Relaxed structures: amorphous Al0.5Zn0.5O0.91N0.23 on GaN

The learned potential PET-MAD made the insulator by melting and quenching. DFT then relaxed each cell, the stacks only partly.

A periodic stack with two interfaces, and hydrogen caps where the channel is cut (Al33Ga120H18N137O66Zn33), relaxed in r2SCAN:
407
Lattice="9.5674 5.5237 0 -9.5674 5.5237 0 0 0 48.287" pbc="T T T"
Ga -6.396 5.52 0.012
Ga -3.22 5.501 0.04
Ga 1.533 8.242 0.042
Ga 4.81 2.779 0.057
Ga -0.045 5.523 0.128
Ga -1.607 8.279 0.089
N 0.029 1.832 0.597
N -4.834 4.559 0.632
N 4.781 4.632 0.581
N 7.999 4.627 0.589
N 6.353 7.34 0.623
N -6.349 7.359 0.643
N 1.569 10.125 0.569
N -1.642 4.581 0.675
N 1.556 4.595 0.689
N -3.188 7.351 0.689
N -0.04 7.368 0.725
N 3.136 7.355 0.652
Ga 0.004 1.84 2.557
Ga 3.192 1.842 2.593
Ga -7.981 4.608 2.568
Ga -4.793 4.589 2.576
Ga -1.605 4.595 2.607
Ga 1.595 4.601 2.61
Ga 4.788 4.616 2.561
Ga 7.977 4.619 2.564
Ga -3.188 7.359 2.619
Ga -0.003 7.367 2.64
Ga 3.189 7.366 2.585
Ga 6.371 7.361 2.56
N 0 0 3.237
N -4.784 2.762 3.237
N -1.595 2.762 3.237
N 1.595 2.762 3.237
N 4.784 2.762 3.237
N -6.378 5.524 3.237
N -3.189 5.524 3.237
N 0 5.524 3.237
N 3.189 5.524 3.237
N 6.378 5.524 3.237
N -1.595 8.286 3.237
N 1.595 8.286 3.237
Ga 0 0 5.194
Ga -4.784 2.762 5.194
Ga -1.595 2.762 5.194
Ga 1.595 2.762 5.194
Ga 4.784 2.762 5.194
Ga -6.378 5.524 5.194
Ga -3.189 5.524 5.194
Ga 0 5.524 5.194
Ga 3.189 5.524 5.194
Ga 6.378 5.524 5.194
Ga -1.595 8.286 5.194
Ga 1.595 8.286 5.194
N -3.189 1.841 5.835
N 0 1.841 5.835
N 3.189 1.841 5.835
N -7.973 4.603 5.835
N -4.784 4.603 5.835
N -1.595 4.603 5.835
N 1.595 4.603 5.835
N 4.784 4.603 5.835
N 7.973 4.603 5.835
N -3.189 7.365 5.835
N 0 7.365 5.835
N 3.189 7.365 5.835
Ga -3.189 1.841 7.792
Ga 0 1.841 7.792
Ga 3.189 1.841 7.792
Ga -7.973 4.603 7.792
Ga -4.784 4.603 7.792
Ga -1.595 4.603 7.792
Ga 1.595 4.603 7.792
Ga 4.784 4.603 7.792
Ga 7.973 4.603 7.792
Ga -3.189 7.365 7.792
Ga 0 7.365 7.792
Ga 3.189 7.365 7.792
N 0 0 8.432
N -4.784 2.762 8.432
N -1.595 2.762 8.432
N 1.595 2.762 8.432
N 4.784 2.762 8.432
N -6.378 5.524 8.432
N -3.189 5.524 8.432
N 0 5.524 8.432
N 3.189 5.524 8.432
N 6.378 5.524 8.432
N -1.595 8.286 8.432
N 1.595 8.286 8.432
Ga 0 0 10.389
Ga -4.784 2.762 10.389
Ga -1.595 2.762 10.389
Ga 1.595 2.762 10.389
Ga 4.784 2.762 10.389
Ga -6.378 5.524 10.389
Ga -3.189 5.524 10.389
Ga 0 5.524 10.389
Ga 3.189 5.524 10.389
Ga 6.378 5.524 10.389
Ga -1.595 8.286 10.389
Ga 1.595 8.286 10.389
N -3.189 1.841 11.029
N 0 1.841 11.029
N 3.189 1.841 11.029
N -7.973 4.603 11.029
N -4.784 4.603 11.029
N -1.595 4.603 11.029
N 1.595 4.603 11.029
N 4.784 4.603 11.029
N 7.973 4.603 11.029
N -3.189 7.365 11.029
N 0 7.365 11.029
N 3.189 7.365 11.029
H -3.189 1.841 12.049
H 0 1.841 12.049
H 3.189 1.841 12.049
H -7.973 4.603 12.049
H -1.595 4.603 12.049
H 4.784 4.603 12.049
H -3.189 7.365 12.049
H 0 7.365 12.049
H 3.189 7.365 12.049
H -3.189 1.841 16.009
H 0 1.841 16.009
H 3.189 1.841 16.009
H -7.973 4.603 16.009
H -1.595 4.603 16.009
H 4.784 4.603 16.009
H -3.189 7.365 16.009
H 0 7.365 16.009
H 3.189 7.365 16.009
N -3.189 1.841 17.029
N 0 1.841 17.029
N 3.189 1.841 17.029
N -7.973 4.603 17.029
N -4.784 4.603 17.029
N -1.595 4.603 17.029
N 1.595 4.603 17.029
N 4.784 4.603 17.029
N 7.973 4.603 17.029
N -3.189 7.365 17.029
N 0 7.365 17.029
N 3.189 7.365 17.029
Ga 0 0 17.669
Ga -4.784 2.762 17.669
Ga -1.595 2.762 17.669
Ga 1.595 2.762 17.669
Ga 4.784 2.762 17.669
Ga -6.378 5.524 17.669
Ga -3.189 5.524 17.669
Ga 0 5.524 17.669
Ga 3.189 5.524 17.669
Ga 6.378 5.524 17.669
Ga -1.595 8.286 17.669
Ga 1.595 8.286 17.669
N 0 0 19.626
N -4.784 2.762 19.626
N -1.595 2.762 19.626
N 1.595 2.762 19.626
N 4.784 2.762 19.626
N -6.378 5.524 19.626
N -3.189 5.524 19.626
N 0 5.524 19.626
N 3.189 5.524 19.626
N 6.378 5.524 19.626
N -1.595 8.286 19.626
N 1.595 8.286 19.626
Ga -3.189 1.841 20.266
Ga 0 1.841 20.266
Ga 3.189 1.841 20.266
Ga -7.973 4.603 20.266
Ga -4.784 4.603 20.266
Ga -1.595 4.603 20.266
Ga 1.595 4.603 20.266
Ga 4.784 4.603 20.266
Ga 7.973 4.603 20.266
Ga -3.189 7.365 20.266
Ga 0 7.365 20.266
Ga 3.189 7.365 20.266
N -3.189 1.841 22.223
N 0 1.841 22.223
N 3.189 1.841 22.223
N -7.973 4.603 22.223
N -4.784 4.603 22.223
N -1.595 4.603 22.223
N 1.595 4.603 22.223
N 4.784 4.603 22.223
N 7.973 4.603 22.223
N -3.189 7.365 22.223
N 0 7.365 22.223
N 3.189 7.365 22.223
Ga 0 0 22.863
Ga -4.784 2.762 22.863
Ga -1.595 2.762 22.863
Ga 1.595 2.762 22.863
Ga 4.784 2.762 22.863
Ga -6.378 5.524 22.863
Ga -3.189 5.524 22.863
Ga 0 5.524 22.863
Ga 3.189 5.524 22.863
Ga 6.378 5.524 22.863
Ga -1.595 8.286 22.863
Ga 1.595 8.286 22.863
N 0 0 24.82
N -4.784 2.762 24.82
N -1.595 2.762 24.82
N 1.595 2.762 24.82
N 4.784 2.762 24.82
N -6.378 5.524 24.82
N -3.189 5.524 24.82
N 0 5.524 24.82
N 3.189 5.524 24.82
N 6.378 5.524 24.82
N -1.595 8.286 24.82
N 1.595 8.286 24.82
Ga 0.003 1.836 25.436
Ga 3.193 1.847 25.441
Ga -7.98 4.61 25.433
Ga -0.003 7.364 25.441
Ga -4.783 4.594 25.488
Ga -1.591 4.61 25.453
Ga 1.602 4.611 25.477
Ga 4.791 4.597 25.473
Ga -3.185 7.369 25.493
Ga 3.204 7.369 25.48
Ga 6.366 7.369 25.496
Ga -1.594 10.125 25.458
N 0.017 1.843 27.357
N 3.202 1.875 27.369
N -7.989 4.614 27.352
N -1.566 4.631 27.396
N 4.827 4.585 27.427
N 0.017 7.355 27.38
N 3.226 7.378 27.444
N -1.591 10.111 27.392
N -3.209 1.859 27.483
N -4.782 4.604 27.458
N 1.639 4.633 27.478
N -3.156 7.374 27.482
Ga 1.602 8.31 27.932
Ga -1.571 2.777 27.973
Ga 1.594 2.762 27.977
Ga -6.409 5.541 27.979
Ga 0.02 5.543 28.047
Ga -3.172 5.518 28.065
Ga 3.277 5.539 28.082
Ga 6.422 5.513 28.052
Ga 9.561 5.521 28.068
Ga -4.774 8.274 28.09
Ga -1.531 8.29 28.071
Ga -4.799 2.799 28.248
O -1.262 2.892 29.776
O -6.696 5.718 29.762
O 1.497 8.364 29.781
O 1.559 2.641 29.895
O -3.041 5.344 29.899
O 6.45 5.432 29.947
O 3.63 5.575 29.934
N 9.307 5.614 29.925
O -5.009 8.024 29.926
O -1.195 8.39 29.93
O 0.071 5.723 29.96
N 4.681 8.266 30.245
Al -0.075 1.832 30.484
Al 3.057 1.772 30.466
Al 5.11 6.393 30.731
Al 0.213 7.384 30.746
Al -1.724 10.002 30.746
Zn -1.307 4.573 30.755
Zn -8.329 4.853 30.836
Zn 2.091 5.031 30.962
Al 2.865 8.251 31.002
Al -3.938 4.281 31.071
Zn -3.687 7.25 31.268
O 1.865 6.869 31.645
O -4.698 5.681 31.839
O -2.809 8.781 31.967
N -7.076 4.136 32.086
O 2.787 1.741 32.226
O 0.005 2.043 32.189
O -2.515 3.974 32.162
O -0.955 10.282 32.315
N 5.335 6.366 32.527
O -0.426 7.291 32.459
O 1.387 4.467 32.673
Al -6.184 5.591 32.781
Al 1.417 2.693 33.025
Zn 5.806 4.472 33.157
Al -1.171 8.785 33.283
Al 0.868 6.173 33.368
Zn -0.44 0.598 33.611
Zn -3.038 1.985 33.556
Zn 3.77 6.269 33.703
Zn -2.077 4.885 33.875
Zn 2.11 8.941 33.9
O 4.34 4.548 34.347
O 2.156 7.01 34.261
O 0.297 9.383 34.329
O -6.109 5.005 34.445
O -3.531 6.082 34.368
O 1.277 1.774 34.49
O -0.363 5.584 34.605
O -3.462 3.473 34.841
N -2.16 8.834 34.899
N -1.821 1.225 34.955
Al -4.533 4.861 35.196
Al -3.199 7.413 35.469
Al -0.495 9.033 35.856
Zn -0.239 1.683 35.97
Zn 2.594 1.825 36.033
Al 4.228 4.014 36.003
Zn 6.962 5.173 35.958
O -4.877 7.789 35.97
Zn -2.878 2.45 36.397
O 2.563 3.846 36.413
Al -0.442 6.045 36.363
O -2.138 6.529 36.611
O 0.355 7.668 36.655
O -4.693 4.809 36.936
O -0.576 10.407 36.915
N 5.409 4.913 37.139
N 1.011 1.773 37.395
O 0.235 4.921 37.534
O 3.304 7.66 37.574
Al 1.455 3.609 37.758
Al -5.757 3.813 37.908
Al 1.584 8.017 37.942
Al -8.92 5.592 38.057
Zn -3.342 5.946 38.097
N -3.207 2.175 38.243
Zn 5.646 3.511 38.324
Zn 4.74 6.401 38.344
N 1.978 9.848 38.279
Zn 7.65 6.601 38.91
N -4.124 7.486 39.231
O 2.294 3.736 39.277
Zn -0.324 5.685 39.376
O 0.908 7.319 39.399
N -2.147 5.217 39.546
O 9.063 5.615 39.526
O -5.271 4.042 39.587
Zn -3.176 3.604 39.686
Zn 3.608 2.325 39.767
Al -6.835 4.766 39.986
O 4.265 5.962 40.317
O -7.144 6.414 40.337
Zn -2.999 6.646 40.531
Zn -0.324 9.777 40.734
Zn 2.77 4.727 40.855
Al 1.249 7.546 41.139
O 1.636 9.473 41.216
O -3.421 2.502 41.352
O 1.14 5.8 41.464
Al 4.592 7.106 41.572
O -0.541 8.172 41.669
O 3.567 3.031 41.801
O 2.993 7.709 42.132
Zn -6.86 6.832 42.199
O -5.561 4.983 42.273
O -2.763 6.427 42.425
Al 2.744 9.382 42.685
Al -1.662 7.717 43.015
Al -2.928 2.406 43.053
Al -4.051 5.408 43.114
Zn 0.542 5.572 43.22
O 5.325 6.692 43.234
Zn 4.724 2.911 43.331
Zn 6.051 5.049 43.494
O 1.568 1.015 43.734
Zn 0.339 2.444 43.731
O -1.522 1.573 43.833
O -3.301 3.95 43.794
N -2.819 8.908 43.838
O -0.434 7.064 44.124
O -4.807 6.595 44.183
N 0.962 4.131 44.289
O 2.162 9.571 44.328
O 4.06 4.36 44.493
Al -7.874 5.577 45.196
Al 2.52 4.19 45.366
Al -1.518 1.026 45.62
Zn 4.737 6.103 45.687
Zn 2.957 8.413 45.666
Al -2.983 9.055 45.701
Zn -3.337 3.587 45.783
Zn -0.25 3.92 45.794
Al -0.206 7.283 45.849
Al -4.848 6.495 45.889
O 0.109 0.228 46.153
N 6.624 5.375 46.191
N 4.668 8.025 46.292
N -1.628 2.714 46.382
O -6.458 5.767 46.371
O 1.875 2.949 46.47
O -3.575 5.458 46.507
O 2.946 5.559 46.459
O -4.399 8.135 46.484
O 1.218 8.145 46.489
O -1.592 8.229 46.483
O -0.24 5.702 46.603
Ga 0.018 0.023 48.163
Ga 6.402 5.538 48.152
Ga 4.734 8.22 48.189
Ga -1.614 2.748 48.264
Ga 1.635 2.779 48.255
Ga 3.108 5.524 48.281

A periodic stack with two interfaces, and hydrogen caps where the channel is cut (Al33Ga120H18N137O66Zn33), relaxed in r2SCAN:
407
Lattice="9.5674 5.5237 0 -9.5674 5.5237 0 0 0 48.9791" pbc="T T T"
Ga 4.72 2.812 0.047
Ga -6.386 5.565 0.026
Ga -1.626 8.295 0.004
Ga 3.212 5.527 0.051
Ga -0.049 10.989 0.053
Ga 6.374 5.492 0.18
Ga -4.78 2.763 0.254
N -1.596 4.629 0.488
N 1.576 4.582 0.547
N 0.006 7.383 0.537
N -0.043 1.82 0.619
N 3.131 1.879 0.616
N -3.233 7.379 0.634
N -7.977 4.618 0.652
N -4.762 4.641 0.685
N 4.762 4.621 0.728
N 3.146 7.376 0.677
N 6.394 7.352 0.718
N -1.629 10.086 0.741
Ga -1.592 4.612 2.514
Ga 1.583 4.594 2.531
Ga 0.007 7.365 2.53
Ga -3.174 1.842 2.642
Ga -0.003 1.841 2.566
Ga 3.173 1.85 2.573
Ga -4.776 4.625 2.613
Ga 4.776 4.604 2.642
Ga -3.194 7.365 2.579
Ga 3.169 7.364 2.61
Ga -1.593 10.117 2.643
Ga 1.595 10.121 2.585
N 0 0 3.237
N -4.784 2.762 3.237
N -1.595 2.762 3.237
N 1.595 2.762 3.237
N 4.784 2.762 3.237
N -6.378 5.524 3.237
N -3.189 5.524 3.237
N 0 5.524 3.237
N 3.189 5.524 3.237
N 6.378 5.524 3.237
N -1.595 8.286 3.237
N 1.595 8.286 3.237
Ga 0 0 5.194
Ga -4.784 2.762 5.194
Ga -1.595 2.762 5.194
Ga 1.595 2.762 5.194
Ga 4.784 2.762 5.194
Ga -6.378 5.524 5.194
Ga -3.189 5.524 5.194
Ga 0 5.524 5.194
Ga 3.189 5.524 5.194
Ga 6.378 5.524 5.194
Ga -1.595 8.286 5.194
Ga 1.595 8.286 5.194
N -3.189 1.841 5.835
N 0 1.841 5.835
N 3.189 1.841 5.835
N -7.973 4.603 5.835
N -4.784 4.603 5.835
N -1.595 4.603 5.835
N 1.595 4.603 5.835
N 4.784 4.603 5.835
N 7.973 4.603 5.835
N -3.189 7.365 5.835
N 0 7.365 5.835
N 3.189 7.365 5.835
Ga -3.189 1.841 7.792
Ga 0 1.841 7.792
Ga 3.189 1.841 7.792
Ga -7.973 4.603 7.792
Ga -4.784 4.603 7.792
Ga -1.595 4.603 7.792
Ga 1.595 4.603 7.792
Ga 4.784 4.603 7.792
Ga 7.973 4.603 7.792
Ga -3.189 7.365 7.792
Ga 0 7.365 7.792
Ga 3.189 7.365 7.792
N 0 0 8.432
N -4.784 2.762 8.432
N -1.595 2.762 8.432
N 1.595 2.762 8.432
N 4.784 2.762 8.432
N -6.378 5.524 8.432
N -3.189 5.524 8.432
N 0 5.524 8.432
N 3.189 5.524 8.432
N 6.378 5.524 8.432
N -1.595 8.286 8.432
N 1.595 8.286 8.432
Ga 0 0 10.389
Ga -4.784 2.762 10.389
Ga -1.595 2.762 10.389
Ga 1.595 2.762 10.389
Ga 4.784 2.762 10.389
Ga -6.378 5.524 10.389
Ga -3.189 5.524 10.389
Ga 0 5.524 10.389
Ga 3.189 5.524 10.389
Ga 6.378 5.524 10.389
Ga -1.595 8.286 10.389
Ga 1.595 8.286 10.389
N -3.189 1.841 11.029
N 0 1.841 11.029
N 3.189 1.841 11.029
N -7.973 4.603 11.029
N -4.784 4.603 11.029
N -1.595 4.603 11.029
N 1.595 4.603 11.029
N 4.784 4.603 11.029
N 7.973 4.603 11.029
N -3.189 7.365 11.029
N 0 7.365 11.029
N 3.189 7.365 11.029
H -3.189 1.841 12.049
H 0 1.841 12.049
H 3.189 1.841 12.049
H -7.973 4.603 12.049
H -1.595 4.603 12.049
H 4.784 4.603 12.049
H -3.189 7.365 12.049
H 0 7.365 12.049
H 3.189 7.365 12.049
H -3.189 1.841 16.009
H 0 1.841 16.009
H 3.189 1.841 16.009
H -7.973 4.603 16.009
H -1.595 4.603 16.009
H 4.784 4.603 16.009
H -3.189 7.365 16.009
H 0 7.365 16.009
H 3.189 7.365 16.009
N -3.189 1.841 17.029
N 0 1.841 17.029
N 3.189 1.841 17.029
N -7.973 4.603 17.029
N -4.784 4.603 17.029
N -1.595 4.603 17.029
N 1.595 4.603 17.029
N 4.784 4.603 17.029
N 7.973 4.603 17.029
N -3.189 7.365 17.029
N 0 7.365 17.029
N 3.189 7.365 17.029
Ga 0 0 17.669
Ga -4.784 2.762 17.669
Ga -1.595 2.762 17.669
Ga 1.595 2.762 17.669
Ga 4.784 2.762 17.669
Ga -6.378 5.524 17.669
Ga -3.189 5.524 17.669
Ga 0 5.524 17.669
Ga 3.189 5.524 17.669
Ga 6.378 5.524 17.669
Ga -1.595 8.286 17.669
Ga 1.595 8.286 17.669
N 0 0 19.626
N -4.784 2.762 19.626
N -1.595 2.762 19.626
N 1.595 2.762 19.626
N 4.784 2.762 19.626
N -6.378 5.524 19.626
N -3.189 5.524 19.626
N 0 5.524 19.626
N 3.189 5.524 19.626
N 6.378 5.524 19.626
N -1.595 8.286 19.626
N 1.595 8.286 19.626
Ga -3.189 1.841 20.266
Ga 0 1.841 20.266
Ga 3.189 1.841 20.266
Ga -7.973 4.603 20.266
Ga -4.784 4.603 20.266
Ga -1.595 4.603 20.266
Ga 1.595 4.603 20.266
Ga 4.784 4.603 20.266
Ga 7.973 4.603 20.266
Ga -3.189 7.365 20.266
Ga 0 7.365 20.266
Ga 3.189 7.365 20.266
N -3.189 1.841 22.223
N 0 1.841 22.223
N 3.189 1.841 22.223
N -7.973 4.603 22.223
N -4.784 4.603 22.223
N -1.595 4.603 22.223
N 1.595 4.603 22.223
N 4.784 4.603 22.223
N 7.973 4.603 22.223
N -3.189 7.365 22.223
N 0 7.365 22.223
N 3.189 7.365 22.223
Ga 0 0 22.863
Ga -4.784 2.762 22.863
Ga -1.595 2.762 22.863
Ga 1.595 2.762 22.863
Ga 4.784 2.762 22.863
Ga -6.378 5.524 22.863
Ga -3.189 5.524 22.863
Ga 0 5.524 22.863
Ga 3.189 5.524 22.863
Ga 6.378 5.524 22.863
Ga -1.595 8.286 22.863
Ga 1.595 8.286 22.863
N 0 0 24.82
N -4.784 2.762 24.82
N -1.595 2.762 24.82
N 1.595 2.762 24.82
N 4.784 2.762 24.82
N -6.378 5.524 24.82
N -3.189 5.524 24.82
N 0 5.524 24.82
N 3.189 5.524 24.82
N 6.378 5.524 24.82
N -1.595 8.286 24.82
N 1.595 8.286 24.82
Ga -3.193 1.846 25.433
Ga 0.008 1.834 25.441
Ga 1.598 4.596 25.431
Ga 4.781 4.591 25.429
Ga 7.979 4.606 25.441
Ga 0.004 7.368 25.447
Ga -7.956 4.608 25.482
Ga -4.778 4.624 25.517
Ga -1.61 4.608 25.473
Ga -6.366 7.349 25.512
Ga -3.189 7.361 25.486
Ga 3.187 7.369 25.473
N -3.186 1.842 27.369
N 0.042 1.814 27.376
N -7.925 4.598 27.411
N -1.603 4.594 27.438
N 1.621 4.576 27.362
N 4.784 4.573 27.362
N 7.982 4.615 27.388
N 0.007 7.348 27.395
N -4.728 4.647 27.489
N -6.324 7.325 27.505
N -3.16 7.374 27.45
N 3.195 7.362 27.459
Ga 6.369 5.508 27.919
Ga -1.544 2.729 27.954
Ga 1.623 2.725 28.022
Ga -4.766 2.797 28.022
Ga -9.536 5.507 28.038
Ga 0.027 5.497 27.952
Ga 3.204 5.497 27.978
Ga -1.557 8.307 28.006
Ga -4.745 8.291 28.09
Ga 1.579 8.29 28.069
Ga -3.132 5.563 28.246
Ga -6.349 5.464 28.278
O -1.684 2.33 29.754
O 3.173 5.077 29.828
O 0.156 5.196 29.772
O 5.961 5.678 29.754
O 1.553 2.749 29.872
O -4.628 2.79 29.889
O 1.372 8.332 29.896
O -1.468 8.475 29.887
O 0.082 10.851 29.852
O 5.197 3.061 29.981
N -6.367 5.281 30.204
N -2.887 5.926 30.176
Al 6.29 7.31 30.309
Al 1.609 4.403 30.468
Al 4.749 4.704 30.621
Al 0.013 9.246 30.603
Zn -7.894 6.382 30.738
Al -2.889 7.774 30.71
Zn 3.075 8.838 30.801
Al -1.229 5.365 30.932
Zn -4.641 5.444 31.037
Al -0.966 2.238 31.434
O -2.603 1.61 31.921
O -1.046 3.89 31.857
O 0.398 1.404 32.087
O -0.54 6.385 32.121
O 1.83 4.694 32.154
O 3.156 7.582 32.248
N 4.743 5.232 32.42
O 0.01 9.42 32.352
N -2.911 8.17 32.496
Al 2.97 5.872 32.794
O -4.665 5.495 33.071
Zn 0.155 4.816 33.211
Al 5.835 6.675 33.162
Zn -0.924 7.888 33.185
Zn -9.465 5.496 33.341
Al 5.787 4.02 33.462
Al -3.717 6.941 33.643
O -4.197 2.685 33.931
Zn 3.29 8.241 34.055
O 6.649 5.472 34.194
Al -3.91 4.405 34.327
O 2.489 6.11 34.447
O -2.686 5.732 34.48
O -4.378 8.304 34.589
O -0.261 6.94 34.834
O -0.476 4.051 34.911
O -0.26 0.713 35.012
Al -1.232 5.59 35.48
Al 1.388 7.048 35.492
O 2.213 8.608 35.494
Al 7.661 5.757 35.684
Al -0.16 2.458 35.781
O -4.196 4.276 36.058
O -1.864 1.938 36.31
Zn -3.814 8.405 36.485
Zn -3.636 2.567 36.688
N 7.001 4.4 36.755
N 1.307 2.807 36.895
Zn 1.949 4.683 37.178
O -1.491 5.748 37.175
N 1.391 6.56 37.297
Al -4.764 5.12 37.522
N -4.731 6.971 37.468
Zn 2.687 8.063 37.574
Al 3.119 2.287 37.842
O 3.671 3.986 37.805
Zn 5.3 4.982 37.92
O 5.161 6.916 37.873
Zn -1.368 9.85 38.212
N -6.035 4.06 38.286
Al -0.188 6.257 38.269
Zn -2.951 6.74 38.484
Zn 0.495 2.457 38.643
O -3.607 4.922 39.114
O -1.23 7.514 39.103
O 2.209 1.521 39.17
Zn -7.546 4.981 39.281
Zn 6.555 6.941 39.287
N 0.087 10.031 39.409
O 0.019 5.015 39.522
O -1.189 2.192 39.584
O 6.455 4.955 39.617
Al -5.072 3.996 39.892
Zn -1.786 4.063 40.125
Al -0.403 8.506 40.39
Zn -0.31 0.546 40.459
O -3.952 2.729 40.465
N -6.499 4.348 41.033
Al 0.524 5.46 41.217
Al 6.492 4.42 41.301
N 0.799 7.374 41.347
O -1.522 9.148 41.638
Zn 3.538 3.449 41.943
O -1.068 4.719 41.901
O 5.396 3.234 42.039
N 1.881 4.423 41.984
Al 5.513 7.548 42.044
Al 2.299 8.477 42.021
O 0.458 1.009 42.098
Zn -7.043 5.769 42.135
O 6.185 5.923 42.169
O 3.808 7.579 42.529
Zn 0.999 2.772 42.723
Zn -0.186 8.017 43.004
O 2.829 1.846 43.068
O -2.874 2.765 43.133
Al -1.615 3.969 43.45
N 1.337 9.343 43.452
Zn 2.444 5.256 43.606
Zn -3.146 8.25 43.632
Zn 0.074 10.814 43.571
Zn 6.998 6.403 43.906
O -0.129 3.365 44.235
O -1.432 7.642 44.348
Zn 4.019 7.741 44.431
Zn 3.58 2.321 44.726
O -2.308 4.973 44.709
O 2.27 6.762 44.74
O 3.507 4.198 44.884
N 8.399 5.713 44.936
O -4.271 6.968 44.93
O -5.111 4.04 45.15
O 5.334 6.551 45.24
Zn 1.366 8.876 45.248
O 6.231 3.882 45.336
Al -3.867 5.29 45.407
Zn -1.051 6.294 45.635
Zn 0.466 3.935 45.965
Al 4.729 4.77 46.093
Zn -0.211 1.31 46.236
Al 7.748 4.565 46.291
Al -3.489 7.825 46.392
Al 2.017 6.482 46.452
Al -5.941 3.798 46.705
Al 6.168 7.241 46.658
N 0.355 5.677 46.832
O 1.17 2.478 47.003
O -3.282 6.013 47.016
N 2.056 8.303 46.954
O -1.848 2.444 47.076
O -1.926 8.421 47.138
O 4.733 3.125 47.205
O -6.167 5.409 47.227
O 3.41 5.619 47.17
O 6.332 5.534 47.273
O -0.359 10.641 47.28
O -4.614 2.789 47.383
Ga 1.522 2.717 48.83
Ga 0.026 5.549 48.756
Ga -1.62 2.741 48.918
Ga -3.227 5.571 48.879
Ga 1.601 8.357 48.853
